Relaxed structures from a DFT study of these cases:
- the reaction Ru(dmbd)(CO)2* + H2 → RuH(CO)2(dmbd·H)* on amorphous Al2O3 with 7.2 OH per nm², carrying the product of Ru(dmbd)(CO)3 → Ru(dmbd)(CO)2* + CO
- H2 adsorbed on amorphous Al2O3 with 7.2 OH per nm², carrying the product of Ru(dmbd)(CO)3 → Ru(dmbd)(CO)2* + CO
- the reaction Ru(dmbd)(CO)2* + H2 → Ru(dmbd)(CO)2(H2) (which leaves the surface) on amorphous Al2O3 with 7.2 OH per nm², carrying the product of Ru(dmbd)(CO)3 → Ru(dmbd)(CO)2* + CO
- the reaction Ru(dmbd)(CO)2* + H2 → Ru(dmbd)(CO)(H2)* + CO (with the co-reactant's H-H bond parted) on amorphous Al2O3 with 7.2 OH per nm², carrying the product of Ru(dmbd)(CO)3 → Ru(dmbd)(CO)2* + CO

They can include metastable forms and reference structures, such as a clean host or a free molecule. Learned potentials proposed many of the starting structures, and made any amorphous part.

A slab (Al36C8H26O63Ru), relaxed in r2SCAN+rVV10 with the first 52 atoms held:
134
Lattice="10.3634 0 0 -0.0736 10.699 0 0 0 30" pbc="T T F"
H 0.559 4.656 6
H 9.607 0.713 6.198
H 5.632 10.403 6.731
O 0.467 5.129 6.828
O 9.748 10.666 6.761
H 9.216 6.821 7.071
O 5.081 10.394 7.52
H 5.85 3.325 7.611
H 1.074 0.032 7.696
O 8.667 6.339 7.703
O 9.895 2.857 7.856
O 7.309 9.059 7.923
O 7.394 1.112 8.008
O 5.21 2.731 8.013
O 2.407 3.369 8.13
Al 9.449 4.684 8.081
Al 1.776 5.05 8.104
O 2.843 6.349 8.106
Al 8.641 10.293 8.097
O 1.708 0.529 8.281
Al 1.059 2.227 8.485
Al 5.694 1.061 8.626
O 7.882 4.029 8.639
O 9.609 8.793 8.656
Al 8.473 2.212 8.85
Al 5.698 9.097 8.78
Al 8.071 7.672 8.858
O 3.776 9.044 9.201
Al 3.864 3.176 9.336
O 0.419 4.942 9.326
O 9.387 0.712 9.424
Al 3.141 7.388 9.432
O 4.031 1.361 9.509
O 6.329 7.542 9.528
Al 2.936 10.63 9.5
O 5.972 10.427 9.972
Al 6.879 4.149 10.114
O 0.801 2.328 10.245
O 5.134 4.168 10.174
Al 10.305 8.272 10.16
O 1.593 7.613 10.329
O 9.011 7.104 10.36
O 7.605 2.534 10.503
O 2.728 4.054 10.619
Al 0.226 0.58 10.739
O 4.096 6.629 10.674
Al 0.954 4.024 10.782
O 1.936 10.629 10.955
O 7.274 5.504 11.122
Al 5.875 6.843 11.183
O 9.971 9.604 11.252
Al 4.009 4.947 11.604
Al 5.888 10.118 11.64
Al 8.888 5.929 11.699
O 10.063 4.556 11.957
Al 8.02 1.816 12.095
Al 1.992 7.277 12.083
O 9.749 1.323 12.224
O 6.376 8.446 12.189
O 4.387 10.523 12.502
O 6.886 0.55 12.576
O 2.483 5.661 12.572
O 5.238 5.973 12.617
O 0.283 7.448 12.683
Al 2.547 10.414 12.679
O 4.516 3.573 12.772
Al 10.094 9.149 12.9
O 2.737 8.543 13.064
O 7.618 3.119 13.181
O 2.313 1.445 13.271
O 8.624 5.939 13.51
O 0.884 10.236 13.55
Al 0.408 1.22 13.749
Al 3.485 2.592 13.828
Al 6.005 3.326 13.79
Al 9.695 4.372 13.821
Al 7.069 8.505 13.867
Al 5.349 0.23 14.031
O 8.819 8.63 13.962
O 0.32 2.937 14.337
Al 2.278 5.365 14.314
Al 5.143 6.134 14.317
O 5.054 1.899 14.495
O 0.56 5.533 14.547
Al 9.971 7.06 14.456
H 1.252 3.259 14.664
O 2.651 3.76 14.803
O 6.495 7.146 14.808
O 6.609 9.981 14.777
O 9.363 0.961 14.926
O 6.053 4.716 14.918
O 3.513 6.582 14.879
Al 2.855 8.333 14.914
O 3.902 9.926 14.931
Al 7.652 5.636 15.091
O 1.01 8.066 15.208
O 8.655 4.146 15.335
Al 8.022 10.663 15.645
Al 9.075 2.516 15.908
O 8.868 6.758 15.939
H 3.931 10.133 15.886
O 1.716 1.192 16.065
H 0.906 8.151 16.165
H 8.578 7.609 16.332
O 7.54 1.548 16.354
O 2.993 8.381 16.764
O 8.478 9.416 16.765
C 2.133 0.503 16.896
H 6.93 1.652 17.091
H 3.6 7.737 17.133
O 9.899 2.53 17.419
H 0.271 3.128 17.55
H 8.946 9.689 17.557
C 4.599 0.198 18.126
Ru 2.852 10.09 18.174
O 5.562 0.83 18.281
H 0.235 7.725 18.665
H 1.736 6.813 18.837
H 10.008 0.452 18.933
C 1.083 7.537 19.326
H 9.584 9.425 19.303
C 10.142 10.312 19.603
H 1.801 1.46 19.715
H 3.746 7.756 19.653
C 1.851 8.778 19.676
C 1.252 10.061 19.714
C 3.28 8.72 19.839
C 2.242 0.479 19.86
H 0.697 7.065 20.234
H 3.755 9.285 20.633
H 9.761 10.597 20.589
H 2.976 0.459 20.661
H 1.285 9.322 22.521
H 0.815 9.389 23.093

A slab (Al36C8H24O63Ru), relaxed in r2SCAN+rVV10 with the first 52 atoms held:
132
Lattice="10.3634 0 0 -0.0736 10.699 0 0 0 30" pbc="T T F"
H 0.559 4.656 6
H 9.607 0.713 6.198
H 5.632 10.403 6.731
O 0.467 5.129 6.828
O 9.748 10.666 6.761
H 9.216 6.821 7.071
O 5.081 10.394 7.52
H 5.85 3.325 7.611
H 1.074 0.032 7.696
O 8.667 6.339 7.703
O 9.895 2.857 7.856
O 7.309 9.059 7.923
O 7.394 1.112 8.008
O 5.21 2.731 8.013
O 2.407 3.369 8.13
Al 9.449 4.684 8.081
Al 1.776 5.05 8.104
O 2.843 6.349 8.106
Al 8.641 10.293 8.097
O 1.708 0.529 8.281
Al 1.059 2.227 8.485
Al 5.694 1.061 8.626
O 7.882 4.029 8.639
O 9.609 8.793 8.656
Al 8.473 2.212 8.85
Al 5.698 9.097 8.78
Al 8.071 7.672 8.858
O 3.776 9.044 9.201
Al 3.864 3.176 9.336
O 0.419 4.942 9.326
O 9.387 0.712 9.424
Al 3.141 7.388 9.432
O 4.031 1.361 9.509
O 6.329 7.542 9.528
Al 2.936 10.63 9.5
O 5.972 10.427 9.972
Al 6.879 4.149 10.114
O 0.801 2.328 10.245
O 5.134 4.168 10.174
Al 10.305 8.272 10.16
O 1.593 7.613 10.329
O 9.011 7.104 10.36
O 7.605 2.534 10.503
O 2.728 4.054 10.619
Al 0.226 0.58 10.739
O 4.096 6.629 10.674
Al 0.954 4.024 10.782
O 1.936 10.629 10.955
O 7.274 5.504 11.122
Al 5.875 6.843 11.183
O 9.971 9.604 11.252
Al 4.009 4.947 11.604
Al 5.888 10.119 11.64
Al 8.888 5.929 11.699
O 10.062 4.556 11.957
Al 8.02 1.816 12.094
Al 1.992 7.276 12.083
O 9.75 1.323 12.224
O 6.376 8.445 12.189
O 4.387 10.523 12.503
O 6.888 0.549 12.576
O 2.483 5.661 12.572
O 5.238 5.973 12.617
O 0.283 7.448 12.683
Al 2.547 10.414 12.678
O 4.516 3.572 12.772
Al 10.094 9.149 12.9
O 2.736 8.543 13.064
O 7.618 3.118 13.181
O 2.313 1.445 13.272
O 8.624 5.938 13.51
O 0.884 10.236 13.55
Al 0.408 1.22 13.749
Al 3.485 2.592 13.828
Al 6.005 3.326 13.79
Al 9.694 4.372 13.821
Al 7.068 8.505 13.867
Al 5.347 0.229 14.034
O 8.818 8.629 13.961
O 0.32 2.937 14.337
Al 2.278 5.365 14.314
Al 5.142 6.134 14.317
O 5.054 1.898 14.495
O 0.56 5.532 14.547
Al 9.97 7.06 14.455
H 1.252 3.259 14.664
O 2.651 3.76 14.803
O 6.494 7.146 14.808
O 6.608 9.981 14.778
O 9.363 0.96 14.926
O 6.053 4.716 14.918
O 3.513 6.582 14.879
Al 2.853 8.332 14.914
O 3.901 9.926 14.932
Al 7.651 5.636 15.091
O 1.009 8.065 15.208
O 8.654 4.146 15.335
Al 8.021 10.664 15.646
Al 9.075 2.516 15.907
O 8.867 6.757 15.939
H 3.927 10.133 15.887
O 1.719 1.196 16.068
H 0.907 8.143 16.166
H 8.577 7.608 16.332
O 7.54 1.548 16.355
O 2.988 8.38 16.764
O 8.479 9.417 16.766
C 2.135 0.506 16.899
H 6.933 1.652 17.094
H 3.603 7.743 17.132
O 9.9 2.531 17.418
H 0.278 3.122 17.544
H 8.959 9.691 17.55
C 4.601 0.183 18.132
Ru 2.848 10.088 18.177
O 5.569 0.81 18.285
H 0.182 7.763 18.669
H 1.683 6.843 18.778
H 10.016 0.484 18.921
C 1.044 7.554 19.303
H 9.565 9.467 19.311
H 3.707 7.735 19.638
C 10.139 10.348 19.601
H 1.822 1.465 19.727
C 1.826 8.782 19.67
C 1.244 10.073 19.716
C 3.254 8.703 19.833
C 2.249 0.477 19.867
H 0.679 7.056 20.206
H 3.735 9.254 20.633
H 9.761 10.651 20.583
H 2.983 0.444 20.667

A slab (Al36C8H26O63Ru), relaxed in r2SCAN+rVV10 with the first 52 atoms held:
134
Lattice="10.3634 0 0 -0.0736 10.699 0 0 0 30" pbc="T T F"
H 0.559 4.656 6
H 9.607 0.713 6.198
H 5.632 10.403 6.731
O 0.467 5.129 6.828
O 9.748 10.666 6.761
H 9.216 6.821 7.071
O 5.081 10.394 7.52
H 5.85 3.325 7.611
H 1.074 0.032 7.696
O 8.667 6.339 7.703
O 9.895 2.857 7.856
O 7.309 9.059 7.923
O 7.394 1.112 8.008
O 5.21 2.731 8.013
O 2.407 3.369 8.13
Al 9.449 4.684 8.081
Al 1.776 5.05 8.104
O 2.843 6.349 8.106
Al 8.641 10.293 8.097
O 1.708 0.529 8.281
Al 1.059 2.227 8.485
Al 5.694 1.061 8.626
O 7.882 4.029 8.639
O 9.609 8.793 8.656
Al 8.473 2.212 8.85
Al 5.698 9.097 8.78
Al 8.071 7.672 8.858
O 3.776 9.044 9.201
Al 3.864 3.176 9.336
O 0.419 4.942 9.326
O 9.387 0.712 9.424
Al 3.141 7.388 9.432
O 4.031 1.361 9.509
O 6.329 7.542 9.528
Al 2.936 10.63 9.5
O 5.972 10.427 9.972
Al 6.879 4.149 10.114
O 0.801 2.328 10.245
O 5.134 4.168 10.174
Al 10.305 8.272 10.16
O 1.593 7.613 10.329
O 9.011 7.104 10.36
O 7.605 2.534 10.503
O 2.728 4.054 10.619
Al 0.226 0.58 10.739
O 4.096 6.629 10.674
Al 0.954 4.024 10.782
O 1.936 10.629 10.955
O 7.274 5.504 11.122
Al 5.875 6.843 11.183
O 9.971 9.604 11.252
Al 4.009 4.947 11.604
Al 5.895 10.11 11.636
Al 8.889 5.932 11.703
O 10.058 4.555 11.954
Al 8.015 1.817 12.089
Al 1.989 7.27 12.085
O 9.742 1.323 12.209
O 6.387 8.443 12.192
O 4.391 10.523 12.48
O 6.883 0.552 12.575
O 2.477 5.651 12.57
O 5.233 5.978 12.623
O 0.275 7.436 12.681
Al 2.555 10.404 12.69
O 4.514 3.572 12.762
Al 10.093 9.134 12.899
O 2.734 8.538 13.063
O 7.632 3.124 13.175
O 2.312 1.431 13.321
O 8.618 5.935 13.516
O 0.879 10.23 13.541
Al 0.391 1.211 13.716
Al 3.495 2.595 13.831
Al 6.012 3.336 13.773
Al 9.685 4.371 13.816
Al 7.067 8.5 13.878
Al 5.358 0.242 14.007
O 8.821 8.632 13.98
O 0.316 2.926 14.31
Al 2.276 5.36 14.316
Al 5.131 6.14 14.329
O 5.073 1.908 14.476
O 0.558 5.531 14.54
Al 9.97 7.054 14.474
H 1.239 3.248 14.656
O 2.651 3.753 14.807
O 6.489 7.146 14.819
O 6.599 9.983 14.775
O 9.383 0.926 14.914
O 6.055 4.714 14.905
O 3.491 6.593 14.868
Al 2.858 8.357 14.924
O 3.836 10 14.881
Al 7.648 5.627 15.1
O 1.005 8.069 15.23
O 8.663 4.135 15.346
Al 8.032 10.646 15.652
H 3.876 10.25 15.826
Al 9.124 2.497 15.881
O 8.862 6.743 15.945
H 0.739 8.524 16.04
O 7.575 1.544 16.347
H 8.58 7.592 16.352
O 3.115 8.484 16.751
O 8.529 9.391 16.75
H 6.821 1.779 16.896
H 4.012 4.771 17.092
O 10.143 2.401 17.246
H 2.854 7.637 17.187
H 0.718 5.504 17.25
H 2.101 4.406 17.431
H 5.333 5.914 17.378
C 4.71 0.401 17.603
O 4.907 1.547 17.608
H 0.247 3.155 17.599
H 8.556 9.576 17.693
C 1.485 5.142 17.945
C 4.508 5.37 17.853
Ru 4.518 9.294 18.125
C 2.263 6.275 18.546
H 4.97 4.684 18.57
C 3.619 6.352 18.568
H 0.463 7.433 18.721
H 0.945 4.628 18.752
C 6.067 9.523 19.041
C 1.398 7.275 19.266
C 4.352 7.415 19.285
H 1.884 8.242 19.4
H 3.883 9.909 19.394
H 5.363 7.074 19.516
O 7.089 9.638 19.57
H 3.876 7.704 20.221
H 1.117 6.906 20.259

A slab (Al36C8H26O63Ru), relaxed in r2SCAN+rVV10 with the first 52 atoms held:
134
Lattice="10.3634 0 0 -0.0736 10.699 0 0 0 30" pbc="T T F"
H 0.559 4.656 6
H 9.607 0.713 6.198
H 5.632 10.403 6.731
O 0.467 5.129 6.828
O 9.748 10.666 6.761
H 9.216 6.821 7.071
O 5.081 10.394 7.52
H 5.85 3.325 7.611
H 1.074 0.032 7.696
O 8.667 6.339 7.703
O 9.895 2.857 7.856
O 7.309 9.059 7.923
O 7.394 1.112 8.008
O 5.21 2.731 8.013
O 2.407 3.369 8.13
Al 9.449 4.684 8.081
Al 1.776 5.05 8.104
O 2.843 6.349 8.106
Al 8.641 10.293 8.097
O 1.708 0.529 8.281
Al 1.059 2.227 8.485
Al 5.694 1.061 8.626
O 7.882 4.029 8.639
O 9.609 8.793 8.656
Al 8.473 2.212 8.85
Al 5.698 9.097 8.78
Al 8.071 7.672 8.858
O 3.776 9.044 9.201
Al 3.864 3.176 9.336
O 0.419 4.942 9.326
O 9.387 0.712 9.424
Al 3.141 7.388 9.432
O 4.031 1.361 9.509
O 6.329 7.542 9.528
Al 2.936 10.63 9.5
O 5.972 10.427 9.972
Al 6.879 4.149 10.114
O 0.801 2.328 10.245
O 5.134 4.168 10.174
Al 10.305 8.272 10.16
O 1.593 7.613 10.329
O 9.011 7.104 10.36
O 7.605 2.534 10.503
O 2.728 4.054 10.619
Al 0.226 0.58 10.739
O 4.096 6.629 10.674
Al 0.954 4.024 10.782
O 1.936 10.629 10.955
O 7.274 5.504 11.122
Al 5.875 6.843 11.183
O 9.971 9.604 11.252
Al 4.009 4.947 11.604
Al 5.889 10.119 11.641
Al 8.888 5.929 11.698
O 10.06 4.555 11.955
Al 8.021 1.816 12.094
Al 1.992 7.276 12.084
O 9.75 1.322 12.223
O 6.377 8.445 12.188
O 4.387 10.52 12.504
O 6.888 0.551 12.576
O 2.484 5.662 12.573
O 5.237 5.974 12.618
O 0.281 7.447 12.68
Al 2.547 10.411 12.678
O 4.522 3.57 12.766
Al 10.093 9.148 12.9
O 2.734 8.542 13.067
O 7.624 3.119 13.182
O 2.313 1.443 13.268
O 8.621 5.937 13.509
O 0.883 10.235 13.551
Al 0.408 1.219 13.748
Al 3.487 2.591 13.82
Al 6.007 3.324 13.789
Al 9.69 4.368 13.818
Al 7.068 8.501 13.867
Al 5.346 0.226 14.035
O 8.818 8.627 13.962
O 0.319 2.936 14.334
Al 2.276 5.365 14.315
Al 5.14 6.133 14.319
O 5.054 1.897 14.492
O 0.557 5.53 14.539
Al 9.968 7.057 14.452
H 1.25 3.259 14.659
O 2.656 3.759 14.794
O 6.495 7.144 14.81
O 6.608 9.978 14.776
O 9.362 0.959 14.924
O 6.052 4.714 14.918
O 3.511 6.582 14.885
Al 2.851 8.332 14.92
O 3.901 9.922 14.936
Al 7.65 5.634 15.091
O 1.005 8.061 15.206
O 8.655 4.146 15.337
Al 8.021 10.661 15.642
Al 9.069 2.513 15.907
O 8.87 6.754 15.94
H 3.93 10.131 15.891
O 1.71 1.207 16.053
H 0.899 8.156 16.162
O 7.532 1.547 16.344
H 8.58 7.605 16.333
O 2.972 8.393 16.774
O 8.481 9.419 16.767
C 2.131 0.52 16.884
H 6.924 1.649 17.084
H 3.549 7.73 17.156
H 1.89 4.73 17.317
H 1.255 5.116 17.258
O 9.884 2.519 17.423
H 0.257 3.114 17.557
H 8.956 9.697 17.553
C 4.602 0.215 18.116
Ru 2.849 10.122 18.174
O 5.568 0.844 18.274
H 0.244 7.778 18.716
H 10.013 0.524 18.927
H 1.723 6.853 18.981
H 9.589 9.503 19.319
C 1.069 7.611 19.41
C 10.148 10.394 19.609
H 1.82 1.537 19.667
H 3.736 7.819 19.703
C 1.849 8.856 19.718
C 1.257 10.142 19.724
C 2.254 0.557 19.837
C 3.279 8.79 19.869
H 0.649 7.193 20.33
H 2.992 0.553 20.634
H 3.767 9.374 20.642
H 9.764 10.691 20.59

A slab (Al36C8H26O63Ru), relaxed in r2SCAN+rVV10 with the first 52 atoms held:
134
Lattice="10.3634 0 0 -0.0736 10.699 0 0 0 30" pbc="T T F"
H 0.559 4.656 6
H 9.607 0.713 6.198
H 5.632 10.403 6.731
O 0.467 5.129 6.828
O 9.748 10.666 6.761
H 9.216 6.821 7.071
O 5.081 10.394 7.52
H 5.85 3.325 7.611
H 1.074 0.032 7.696
O 8.667 6.339 7.703
O 9.895 2.857 7.856
O 7.309 9.059 7.923
O 7.394 1.112 8.008
O 5.21 2.731 8.013
O 2.407 3.369 8.13
Al 9.449 4.684 8.081
Al 1.776 5.05 8.104
O 2.843 6.349 8.106
Al 8.641 10.293 8.097
O 1.708 0.529 8.281
Al 1.059 2.227 8.485
Al 5.694 1.061 8.626
O 7.882 4.029 8.639
O 9.609 8.793 8.656
Al 8.473 2.212 8.85
Al 5.698 9.097 8.78
Al 8.071 7.672 8.858
O 3.776 9.044 9.201
Al 3.864 3.176 9.336
O 0.419 4.942 9.326
O 9.387 0.712 9.424
Al 3.141 7.388 9.432
O 4.031 1.361 9.509
O 6.329 7.542 9.528
Al 2.936 10.63 9.5
O 5.972 10.427 9.972
Al 6.879 4.149 10.114
O 0.801 2.328 10.245
O 5.134 4.168 10.174
Al 10.305 8.272 10.16
O 1.593 7.613 10.329
O 9.011 7.104 10.36
O 7.605 2.534 10.503
O 2.728 4.054 10.619
Al 0.226 0.58 10.739
O 4.096 6.629 10.674
Al 0.954 4.024 10.782
O 1.936 10.629 10.955
O 7.274 5.504 11.122
Al 5.875 6.843 11.183
O 9.971 9.604 11.252
Al 4.009 4.947 11.604
Al 5.888 10.118 11.64
Al 8.888 5.929 11.699
O 10.062 4.556 11.956
Al 8.02 1.816 12.095
Al 1.992 7.276 12.083
O 9.749 1.322 12.224
O 6.376 8.446 12.19
O 4.387 10.524 12.502
O 6.886 0.551 12.576
O 2.482 5.661 12.572
O 5.237 5.973 12.617
O 0.283 7.447 12.682
Al 2.547 10.413 12.678
O 4.517 3.572 12.77
Al 10.094 9.148 12.9
O 2.736 8.543 13.064
O 7.62 3.12 13.18
O 2.312 1.445 13.27
O 8.623 5.937 13.51
O 0.884 10.234 13.55
Al 0.407 1.218 13.75
Al 3.486 2.591 13.825
Al 6.006 3.326 13.79
Al 9.691 4.371 13.82
Al 7.069 8.505 13.868
Al 5.349 0.23 14.032
O 8.819 8.627 13.961
O 0.319 2.936 14.336
Al 2.277 5.365 14.313
Al 5.142 6.134 14.318
O 5.054 1.899 14.494
O 0.559 5.53 14.546
Al 9.97 7.059 14.456
H 1.247 3.258 14.663
O 2.655 3.761 14.802
O 6.495 7.145 14.808
O 6.609 9.982 14.778
O 9.362 0.96 14.927
O 6.053 4.716 14.918
O 3.513 6.581 14.879
Al 2.855 8.332 14.914
O 3.903 9.925 14.93
Al 7.651 5.635 15.094
O 1.01 8.063 15.207
O 8.654 4.145 15.335
Al 8.021 10.665 15.648
Al 9.076 2.516 15.91
O 8.868 6.757 15.939
H 3.932 10.132 15.886
O 1.717 1.195 16.06
H 0.908 8.146 16.164
H 8.578 7.609 16.332
O 7.541 1.549 16.357
O 2.99 8.383 16.764
O 8.478 9.416 16.766
C 2.132 0.506 16.893
H 6.926 1.655 17.09
H 3.59 7.735 17.136
H 3.309 3.529 17.254
O 9.902 2.536 17.419
H 0.289 3.116 17.545
H 8.961 9.687 17.549
H 3.514 3.458 17.967
C 4.595 0.207 18.124
Ru 2.85 10.095 18.173
O 5.554 0.846 18.28
H 0.224 7.737 18.668
H 1.728 6.827 18.818
H 10.01 0.462 18.929
C 1.078 7.545 19.319
H 9.581 9.437 19.302
H 3.74 7.758 19.645
C 10.142 10.323 19.602
H 1.804 1.466 19.712
C 1.847 8.784 19.676
C 1.25 10.068 19.715
C 3.277 8.722 19.835
C 2.243 0.484 19.859
H 0.701 7.061 20.226
H 3.753 9.283 20.631
H 9.758 10.612 20.585
H 2.977 0.464 20.659

A slab (Al36C8H24O63Ru), relaxed in r2SCAN+rVV10 with the first 52 atoms held:
132
Lattice="10.3634 0 0 -0.0736 10.699 0 0 0 30" pbc="T T F"
H 0.559 4.656 6
H 9.607 0.713 6.198
H 5.632 10.403 6.731
O 0.467 5.129 6.828
O 9.748 10.666 6.761
H 9.216 6.821 7.071
O 5.081 10.394 7.52
H 5.85 3.325 7.611
H 1.074 0.032 7.696
O 8.667 6.339 7.703
O 9.895 2.857 7.856
O 7.309 9.059 7.923
O 7.394 1.112 8.008
O 5.21 2.731 8.013
O 2.407 3.369 8.13
Al 9.449 4.684 8.081
Al 1.776 5.05 8.104
O 2.843 6.349 8.106
Al 8.641 10.293 8.097
O 1.708 0.529 8.281
Al 1.059 2.227 8.485
Al 5.694 1.061 8.626
O 7.882 4.029 8.639
O 9.609 8.793 8.656
Al 8.473 2.212 8.85
Al 5.698 9.097 8.78
Al 8.071 7.672 8.858
O 3.776 9.044 9.201
Al 3.864 3.176 9.336
O 0.419 4.942 9.326
O 9.387 0.712 9.424
Al 3.141 7.388 9.432
O 4.031 1.361 9.509
O 6.329 7.542 9.528
Al 2.936 10.63 9.5
O 5.972 10.427 9.972
Al 6.879 4.149 10.114
O 0.801 2.328 10.245
O 5.134 4.168 10.174
Al 10.305 8.272 10.16
O 1.593 7.613 10.329
O 9.011 7.104 10.36
O 7.605 2.534 10.503
O 2.728 4.054 10.619
Al 0.226 0.58 10.739
O 4.096 6.629 10.674
Al 0.954 4.024 10.782
O 1.936 10.629 10.955
O 7.274 5.504 11.122
Al 5.875 6.843 11.183
O 9.971 9.604 11.252
Al 4.009 4.947 11.604
Al 5.887 10.118 11.64
Al 8.888 5.928 11.699
O 10.063 4.555 11.957
Al 8.019 1.816 12.094
Al 1.992 7.277 12.083
O 9.749 1.323 12.224
O 6.376 8.446 12.189
O 4.387 10.524 12.503
O 6.886 0.55 12.576
O 2.482 5.661 12.571
O 5.238 5.973 12.617
O 0.283 7.447 12.682
Al 2.547 10.414 12.678
O 4.515 3.572 12.772
Al 10.094 9.148 12.9
O 2.736 8.543 13.064
O 7.618 3.118 13.181
O 2.311 1.445 13.272
O 8.623 5.938 13.51
O 0.884 10.235 13.55
Al 0.407 1.219 13.748
Al 3.484 2.592 13.829
Al 6.005 3.326 13.791
Al 9.694 4.372 13.821
Al 7.068 8.505 13.868
Al 5.349 0.23 14.033
O 8.819 8.628 13.961
O 0.318 2.935 14.342
Al 2.277 5.365 14.313
Al 5.142 6.134 14.317
O 5.053 1.899 14.495
O 0.559 5.532 14.546
Al 9.97 7.059 14.455
H 1.253 3.259 14.666
O 2.648 3.76 14.801
O 6.495 7.146 14.807
O 6.61 9.982 14.778
O 9.365 0.957 14.926
O 6.053 4.716 14.918
O 3.513 6.581 14.878
Al 2.854 8.332 14.913
O 3.903 9.925 14.932
Al 7.651 5.635 15.091
O 1.009 8.063 15.207
O 8.654 4.146 15.334
Al 8.022 10.665 15.649
Al 9.082 2.516 15.905
O 8.867 6.757 15.938
H 3.931 10.128 15.888
O 1.742 1.204 16.085
H 0.908 8.141 16.165
H 8.577 7.607 16.332
O 7.544 1.552 16.355
O 2.989 8.38 16.762
O 8.476 9.416 16.767
C 2.155 0.511 16.915
H 6.947 1.654 17.102
H 3.598 7.738 17.13
O 9.903 2.531 17.418
H 0.291 3.11 17.543
H 8.955 9.685 17.553
C 4.619 0.152 18.152
Ru 2.855 10.078 18.188
O 5.597 0.762 18.302
H 0.149 7.78 18.643
H 1.645 6.848 18.728
H 10.025 0.489 18.909
C 1.013 7.553 19.27
H 9.552 9.482 19.317
H 3.674 7.699 19.624
C 10.137 10.359 19.598
C 1.805 8.767 19.657
C 1.239 10.064 19.717
H 1.842 1.45 19.757
C 3.232 8.67 19.829
C 2.257 0.455 19.887
H 0.648 7.038 20.163
H 3.712 9.201 20.643
H 9.762 10.676 20.576
H 2.984 0.403 20.692

A slab (Al36C7H26O62Ru), relaxed in r2SCAN+rVV10 with the first 52 atoms held:
132
Lattice="10.3634 0 0 -0.0736 10.699 0 0 0 30" pbc="T T F"
H 0.559 4.656 6
H 9.607 0.713 6.198
H 5.632 10.403 6.731
O 0.467 5.129 6.828
O 9.748 10.666 6.761
H 9.216 6.821 7.071
O 5.081 10.394 7.52
H 5.85 3.325 7.611
H 1.074 0.032 7.696
O 8.667 6.339 7.703
O 9.895 2.857 7.856
O 7.309 9.059 7.923
O 7.394 1.112 8.008
O 5.21 2.731 8.013
O 2.407 3.369 8.13
Al 9.449 4.684 8.081
Al 1.776 5.05 8.104
O 2.843 6.349 8.106
Al 8.641 10.293 8.097
O 1.708 0.529 8.281
Al 1.059 2.227 8.485
Al 5.694 1.061 8.626
O 7.882 4.029 8.639
O 9.609 8.793 8.656
Al 8.473 2.212 8.85
Al 5.698 9.097 8.78
Al 8.071 7.672 8.858
O 3.776 9.044 9.201
Al 3.864 3.176 9.336
O 0.419 4.942 9.326
O 9.387 0.712 9.424
Al 3.141 7.388 9.432
O 4.031 1.361 9.509
O 6.329 7.542 9.528
Al 2.936 10.63 9.5
O 5.972 10.427 9.972
Al 6.879 4.149 10.114
O 0.801 2.328 10.245
O 5.134 4.168 10.174
Al 10.305 8.272 10.16
O 1.593 7.613 10.329
O 9.011 7.104 10.36
O 7.605 2.534 10.503
O 2.728 4.054 10.619
Al 0.226 0.58 10.739
O 4.096 6.629 10.674
Al 0.954 4.024 10.782
O 1.936 10.629 10.955
O 7.274 5.504 11.122
Al 5.875 6.843 11.183
O 9.971 9.604 11.252
Al 4.009 4.947 11.604
Al 5.886 10.119 11.639
Al 8.89 5.928 11.7
O 10.064 4.551 11.96
Al 8.019 1.817 12.094
Al 1.992 7.276 12.081
O 9.75 1.325 12.228
O 6.373 8.446 12.19
O 4.384 10.533 12.493
O 6.887 0.551 12.572
O 2.484 5.662 12.573
O 5.238 5.972 12.617
O 0.281 7.441 12.677
Al 2.547 10.414 12.677
O 4.51 3.572 12.776
Al 10.096 9.143 12.899
O 2.734 8.544 13.057
O 7.619 3.12 13.18
O 2.307 1.444 13.283
O 8.623 5.933 13.51
O 0.884 10.232 13.55
Al 0.405 1.214 13.753
Al 3.483 2.59 13.837
Al 6.004 3.325 13.788
Al 9.692 4.367 13.825
Al 7.069 8.506 13.868
Al 5.348 0.226 14.028
O 8.821 8.619 13.957
Al 2.276 5.367 14.315
Al 5.141 6.136 14.318
O 0.313 2.927 14.369
O 5.056 1.897 14.494
O 0.557 5.53 14.546
Al 9.967 7.056 14.453
H 1.253 3.256 14.682
O 2.643 3.761 14.804
O 6.496 7.145 14.807
O 6.618 9.987 14.771
O 9.369 0.946 14.942
O 6.05 4.715 14.92
O 3.511 6.585 14.884
Al 2.859 8.343 14.909
O 3.93 9.898 14.916
Al 7.65 5.633 15.091
O 1.01 8.064 15.197
O 8.652 4.143 15.337
Al 8.014 10.665 15.66
Al 9.106 2.518 15.905
O 8.866 6.756 15.939
H 4.033 10.096 15.881
H 0.902 8.181 16.149
O 1.831 1.211 16.157
O 7.539 1.564 16.348
H 8.565 7.608 16.325
O 2.976 8.393 16.772
O 8.44 9.407 16.776
C 2.356 0.525 16.935
H 6.883 1.746 17.022
H 3.539 7.694 17.11
O 9.899 2.518 17.429
H 4.61 10.326 17.43
H 0.392 2.936 17.52
H 8.97 9.626 17.543
Ru 3.138 10.138 18.127
H 4.015 0.686 18.648
H 1.67 7.016 18.593
H 0.053 8.455 18.671
H 10.033 10.135 19.139
H 3.236 6.543 19.279
C 2.337 7.135 19.448
C 0.204 9.227 19.43
H 1.423 0.995 19.647
C 2.676 8.569 19.733
C 1.648 9.564 19.656
C 2.159 0.219 19.829
H 4.778 8.189 19.789
C 4.018 8.954 19.895
H 1.826 6.712 20.318
H 10.1 8.861 20.351
H 4.301 9.799 20.508
H 2.855 0.458 20.625
